Relaxed point defects in BiTb3O6 (Ia-3)

Each is one defect in a periodic cell, named by the atoms that it adds and removes. Nearby atoms may have rearranged, and its site needn't be the most stable one. Unless it was free, the lattice is the bulk crystal's, which may come from another functional.

Bi in place of one O atom (Bi9O47Tb24, charge +2, atomic moments summing to 0.8 μB), loosely relaxed in r2SCAN:
80
Lattice="0 0 -10.781 0 10.781 0 10.781 0 0" pbc="T T T"
Tb 2.693 5.111 -10.761
Tb 5.444 2.679 -10.514
Tb 0.016 8.091 -10.476
O 6.97 4.121 -9.657
O 0.99 4.015 -9.582
O 1.645 6.765 -9.557
O 4.156 8.977 -9.573
O 9.211 9.475 -9.637
O 3.944 1.163 -9.507
O 9.655 1.673 -9.451
O 6.571 7.08 -9.498
O 6.805 0.932 -9.367
O 9.532 6.511 -9.28
O 4.072 4.282 -9.219
O 1.251 9.702 -9.238
Tb 5.29 10.371 -8.376
Bi 2.172 2.587 -8.267
Bi 8.128 2.592 -8.146
Tb 0.245 5.442 -8.058
Tb 5.692 5.534 -8.137
Tb 10.426 10.738 -8.085
Bi 8.192 8.019 -8.04
Bi 2.582 8.138 -8.042
Bi 4.928 2.421 -7.448
O 9.395 4.221 -6.997
O 4.065 6.628 -7.032
O 6.807 9.541 -7.016
O 1.249 1.056 -6.882
O 9.184 1.279 -6.558
O 1.528 4.02 -6.643
O 1.103 6.929 -6.632
O 9.716 9.204 -6.643
O 3.997 9.754 -6.59
O 6.949 6.66 -6.532
O 6.193 3.961 -6.43
Tb 10.725 2.683 -5.682
Tb 5.393 8.122 -5.73
Tb 8.057 5.078 -5.363
Tb 2.708 5.693 -5.425
Tb 8.11 10.442 -5.38
Tb 2.67 0.297 -5.328
Tb 0.015 8.077 -5.037
Tb 5.475 2.815 -4.589
O 9.202 6.661 -4.298
O 1.618 9.509 -4.274
O 7.062 1.281 -4.207
O 4.234 6.993 -4.156
O 1.122 1.6 -4.075
O 9.654 3.835 -4.124
O 3.746 4.162 -4.137
O 6.541 9.203 -4.146
O 4.141 1.136 -3.867
O 1.312 6.516 -3.819
O 9.519 9.641 -3.77
O 6.727 4.326 -3.634
Tb 0.356 0 -2.681
Bi 8.177 2.686 -2.651
Tb 10.467 5.407 -2.721
Bi 2.704 8.086 -2.712
Bi 8.098 8.061 -2.733
Tb 5.746 10.75 -2.718
Bi 2.654 2.714 -2.628
Tb 5.01 5.463 -2.647
O 9.578 1.168 -1.587
O 1.301 4.253 -1.608
O 6.661 6.541 -1.579
O 4.125 9.655 -1.603
O 6.557 1.594 -1.345
O 4.249 3.813 -1.258
O 9.656 7.004 -1.328
O 1.169 9.2 -1.291
O 9.213 4.136 -1.154
O 3.774 6.685 -1.158
O 6.997 9.481 -1.191
O 1.606 1.304 -1.057
Tb 10.768 2.742 -0.356
Tb 5.403 8.062 -0.41
Tb 8.161 0.245 -0.101
Tb 8.092 5.728 -0.025
Tb 2.696 10.435 -0.005

Bi in place of one O atom (Bi9O47Tb24, charge +4, atomic moments summing to 0.8 μB), loosely relaxed in r2SCAN:
80
Lattice="0 0 -10.781 0 10.781 0 10.781 0 0" pbc="T T T"
Tb 2.681 5.061 -10.776
Tb 2.678 10.435 -10.75
Tb 5.379 2.747 -10.43
Tb 10.74 8.116 -10.413
O 6.91 4.186 -9.638
O 1.6 6.716 -9.615
O 4.295 9.055 -9.613
O 9.642 1.619 -9.506
O 3.736 1.294 -9.424
O 1.226 3.729 -9.389
O 6.606 7.195 -9.421
O 8.903 9.45 -9.411
O 6.642 1.043 -9.219
O 4.088 4.307 -9.18
O 9.555 6.477 -9.246
Tb 6.508 9.444 -9.212
O 1.186 9.694 -9.213
Tb 10.433 0.083 -8.051
Bi 8.101 2.777 -8.052
Tb 0.345 5.42 -8.07
Tb 5.699 5.471 -8.074
Bi 2.649 8.133 -8.086
Bi 2.641 2.901 -7.982
Bi 4.87 0.547 -7.666
Bi 8.502 7.785 -7.67
O 1.306 1.245 -6.974
O 9.428 4.322 -6.993
O 4.052 6.632 -7.003
O 6.858 9.468 -7.032
O 6.441 3.767 -6.693
O 1.06 7.035 -6.682
O 9.755 9.315 -6.552
O 9.149 1.363 -6.517
O 1.52 4.181 -6.501
O 3.807 9.702 -6.502
O 6.869 6.624 -6.419
Tb 10.729 2.753 -5.678
Tb 5.36 8.132 -5.691
Tb 2.67 5.785 -5.383
Tb 2.497 0.315 -5.266
Tb 8.035 5.065 -5.334
Tb 8.104 10.49 -5.321
Tb 5.44 2.783 -4.967
Tb 10.767 8.092 -4.976
O 3.779 4.138 -4.295
O 6.97 1.317 -4.219
O 9.073 6.745 -4.196
O 1.53 9.512 -4.206
O 1.048 1.605 -4.072
O 9.618 3.885 -4.096
O 4.206 7.027 -4.107
O 6.504 9.26 -4.087
O 4.095 1.16 -3.955
O 6.626 4.227 -3.795
O 1.224 6.515 -3.816
O 9.469 9.661 -3.717
Tb 5.678 0.05 -2.695
Bi 2.652 2.728 -2.676
Bi 8.104 2.759 -2.678
Tb 4.985 5.363 -2.737
Bi 2.6 8.069 -2.698
Bi 8.1 8.101 -2.676
Tb 0.322 0.015 -2.633
Tb 10.43 5.406 -2.649
O 4.052 9.617 -1.665
O 9.567 1.239 -1.607
O 1.266 4.249 -1.557
O 6.612 6.488 -1.61
O 6.564 1.658 -1.265
O 4.217 3.768 -1.269
O 9.616 7.035 -1.281
O 3.672 6.578 -1.246
O 1.106 9.219 -1.22
O 1.652 1.306 -1.1
O 9.194 4.137 -1.089
O 6.832 9.596 -0.824
Tb 5.212 7.959 -0.593
Tb 0.033 2.72 -0.313
Tb 8.175 0.515 -0.108
Tb 8.058 5.763 -0.006

Bi in place of one O atom (Bi9O47Tb24, charge -2, atomic moments summing to 0.8 μB), loosely relaxed in r2SCAN:
80
Lattice="0 0 -10.781 0 10.781 0 10.781 0 0" pbc="T T T"
Tb 8.133 5.718 -10.735
Tb 5.411 2.815 -10.442
Tb 10.769 8.067 -10.438
O 4.029 1.141 -10.22
O 9.167 9.478 -9.671
O 1.015 4.033 -9.646
O 4.391 4.799 -9.633
O 1.639 6.761 -9.588
O 9.579 1.62 -9.463
O 7.136 4.119 -9.536
O 6.598 7.03 -9.467
O 4.2 9.088 -9.55
O 6.724 1.02 -9.292
O 9.536 6.536 -9.183
O 1.177 9.563 -9.201
Bi 2.214 1.732 -8.687
Tb 5.117 10.684 -8.301
Tb 5.727 5.413 -8.056
Bi 8.098 8.056 -8.058
Tb 10.34 10.739 -8.083
Bi 7.98 2.638 -7.987
Tb 0.345 5.333 -8.042
Bi 2.623 8.11 -8.046
Bi 4.308 2.739 -7.272
O 9.434 4.208 -7.022
O 4.123 6.606 -6.975
O 6.691 9.652 -7.031
O 1.108 0.964 -6.814
O 1.148 7.006 -6.657
O 9.64 9.182 -6.622
O 9.151 1.236 -6.489
O 7.012 6.729 -6.474
O 3.899 9.653 -6.512
O 6.643 3.871 -6.417
O 1.377 4.202 -6.379
Tb 10.773 2.691 -5.708
Tb 5.381 8.139 -5.737
Tb 2.694 0.369 -5.368
Tb 8.145 5.094 -5.36
Tb 2.731 5.615 -5.442
Tb 8.073 10.429 -5.374
Tb 0.035 8.095 -5.054
Tb 5.548 2.811 -4.694
O 1.583 9.555 -4.316
O 7.075 1.258 -4.155
O 9.239 6.718 -4.219
O 1.135 1.603 -4.073
O 9.686 3.853 -4.115
O 3.817 4.163 -4.086
O 4.299 6.998 -4.129
O 6.523 9.201 -4.09
O 4.208 1.123 -3.856
O 1.326 6.511 -3.824
O 9.487 9.631 -3.765
O 6.761 4.363 -3.646
Bi 2.738 8.073 -2.789
Tb 0.341 0.003 -2.708
Tb 10.494 5.388 -2.711
Bi 8.107 8.073 -2.686
Tb 5.758 0.002 -2.643
Bi 2.718 2.685 -2.618
Bi 8.195 2.69 -2.626
Tb 5.044 5.45 -2.642
O 1.303 4.182 -1.688
O 9.533 1.137 -1.591
O 4.141 9.579 -1.645
O 6.682 6.52 -1.515
O 6.604 1.678 -1.302
O 4.259 3.803 -1.331
O 9.652 6.961 -1.29
O 1.106 9.125 -1.346
O 3.742 6.734 -1.226
O 1.545 1.213 -1.143
O 9.238 4.114 -1.116
O 6.968 9.493 -1.114
Tb 0.021 2.69 -0.284
Tb 5.401 8.032 -0.334
Tb 2.669 10.315 -0.092
Tb 8.108 0.329 -0.018
Tb 2.672 5.14 0

Bi in place of one Tb atom (Bi9O48Tb23, charge +2), loosely relaxed in r2SCAN:
80
Lattice="0 0 -10.781 0 10.781 0 10.781 0 0" pbc="T T T"
Tb 5.378 2.696 -10.471
Tb 10.768 8.062 -10.44
O 3.81 1.282 -9.661
O 6.93 4.149 -9.654
O 1.582 6.713 -9.641
O 9.813 1.483 -9.464
O 1.136 3.824 -9.519
O 4.212 9.194 -9.483
O 9.193 9.554 -9.502
O 6.554 7.026 -9.449
O 6.69 1.181 -9.18
O 4.067 4.223 -9.156
O 9.492 6.512 -9.207
O 1.168 9.758 -9.143
Bi 2.695 2.697 -8.151
Tb 5.064 -0.001 -8.087
Bi 8.052 2.787 -8.126
Tb 0.334 5.39 -8.085
Tb 5.695 5.391 -8.084
Bi 10.414 10.779 -8.084
Bi 8.05 7.994 -8.046
Bi 2.695 8.088 -8.019
O 1.169 1.021 -7.032
O 9.493 4.266 -6.964
O 4.068 6.562 -7.015
O 6.69 9.603 -6.991
O 9.194 1.227 -6.668
O 4.214 1.588 -6.689
O 6.558 3.753 -6.724
O 1.134 6.958 -6.655
O 9.808 9.291 -6.71
O 1.583 4.069 -6.526
O 6.929 6.632 -6.515
O 3.811 9.503 -6.512
Tb 10.77 2.72 -5.731
Tb 5.376 8.087 -5.702
Tb 2.696 0.321 -5.376
Tb 8.089 5.058 -5.368
Tb 2.686 5.709 -5.378
Tb 8.063 10.432 -5.376
Tb 5.385 2.679 -5.072
Tb 0.05 8.078 -5.025
O 7.008 1.273 -4.293
O 3.818 4.104 -4.272
O 9.192 6.684 -4.262
O 1.607 9.5 -4.226
O 1.136 1.586 -4.148
O 9.649 3.797 -4.116
O 4.237 6.972 -4.111
O 6.535 9.197 -4.111
O 4.125 1.126 -3.817
O 6.668 4.239 -3.815
O 1.282 6.526 -3.796
O 9.503 9.641 -3.823
Tb 0.337 0.001 -2.695
Tb 5.729 0 -2.694
Bi 2.704 2.703 -2.722
Bi 8.096 2.697 -2.695
Tb 5.062 5.391 -2.696
Tb 10.448 5.391 -2.696
Bi 2.706 8.079 -2.67
Bi 8.096 8.086 -2.697
O 9.503 1.142 -1.565
O 1.283 4.254 -1.597
O 6.668 6.541 -1.577
O 4.124 9.655 -1.575
O 6.536 1.585 -1.28
O 4.238 3.812 -1.279
O 9.649 6.985 -1.275
O 1.608 1.284 -1.165
O 1.134 9.199 -1.241
O 9.193 4.1 -1.131
O 3.815 6.679 -1.123
O 7.008 9.508 -1.093
Tb 0.048 2.705 -0.366
Tb 5.385 8.104 -0.319
Tb 8.062 0.35 -0.014
Tb 2.686 5.076 -0.013
Tb 8.087 5.723 -0.024
Tb 2.697 10.461 -0.015

Bi in place of one Tb atom (Bi9O48Tb23, charge +1, atomic moments summing to 0.9 μB), relaxed in r2SCAN:
80
Lattice="0 0 -10.781 0 10.781 0 10.781 0 0" pbc="T T T"
Tb 5.387 2.698 -10.456
Tb 10.778 8.061 -10.457
O 3.8 1.287 -9.649
O 6.957 4.128 -9.644
O 1.589 6.681 -9.642
O 9.171 9.488 -9.635
O 9.681 1.573 -9.504
O 1.144 3.802 -9.506
O 6.534 6.996 -9.482
O 4.243 9.194 -9.498
O 6.678 1.157 -9.184
O 4.093 4.244 -9.175
O 9.497 6.517 -9.201
O 1.257 9.67 -9.182
Tb 5.06 0 -8.087
Bi 10.446 0.001 -8.086
Bi 2.711 2.712 -8.11
Bi 8.059 2.74 -8.088
Tb 0.338 5.391 -8.085
Tb 5.715 5.391 -8.084
Bi 8.059 8.042 -8.083
Bi 2.709 8.072 -8.061
O 1.258 1.113 -6.995
O 9.497 4.267 -6.97
O 4.093 6.543 -6.997
O 6.679 9.626 -6.988
O 4.244 1.587 -6.675
O 6.536 3.785 -6.689
O 1.143 6.979 -6.665
O 9.681 9.205 -6.667
O 9.172 1.292 -6.54
O 1.589 4.102 -6.527
O 6.956 6.654 -6.523
O 3.801 9.497 -6.526
Tb 10.777 2.722 -5.716
Tb 5.387 8.086 -5.716
Tb 2.706 0.327 -5.377
Tb 8.085 5.06 -5.378
Tb 2.694 5.72 -5.382
Tb 8.069 10.437 -5.377
Tb 5.39 2.688 -5.057
Tb 0.024 8.076 -5.033
O 6.986 1.276 -4.258
O 3.805 4.104 -4.26
O 9.192 6.676 -4.256
O 1.595 9.503 -4.244
O 1.14 1.59 -4.123
O 9.644 3.802 -4.108
O 4.249 6.975 -4.115
O 6.53 9.194 -4.113
O 4.116 1.133 -3.804
O 6.667 4.249 -3.809
O 1.284 6.523 -3.798
O 9.5 9.639 -3.803
Tb 0.336 0.001 -2.694
Tb 5.73 0 -2.695
Bi 2.702 2.698 -2.707
Bi 8.088 2.697 -2.693
Tb 5.057 5.39 -2.697
Tb 10.445 5.39 -2.695
Bi 2.703 8.084 -2.685
Bi 8.089 8.085 -2.696
O 9.5 1.142 -1.585
O 1.284 4.257 -1.593
O 6.667 6.529 -1.582
O 4.115 9.647 -1.588
O 6.527 1.587 -1.278
O 4.251 3.808 -1.277
O 9.645 6.979 -1.283
O 1.143 9.191 -1.268
O 1.595 1.279 -1.146
O 9.195 4.107 -1.134
O 3.802 6.678 -1.137
O 6.983 9.505 -1.126
Tb 0.025 2.704 -0.356
Tb 5.389 8.092 -0.335
Tb 8.068 0.343 -0.013
Tb 2.694 5.063 -0.01
Tb 8.085 5.722 -0.012
Tb 2.707 10.455 -0.015
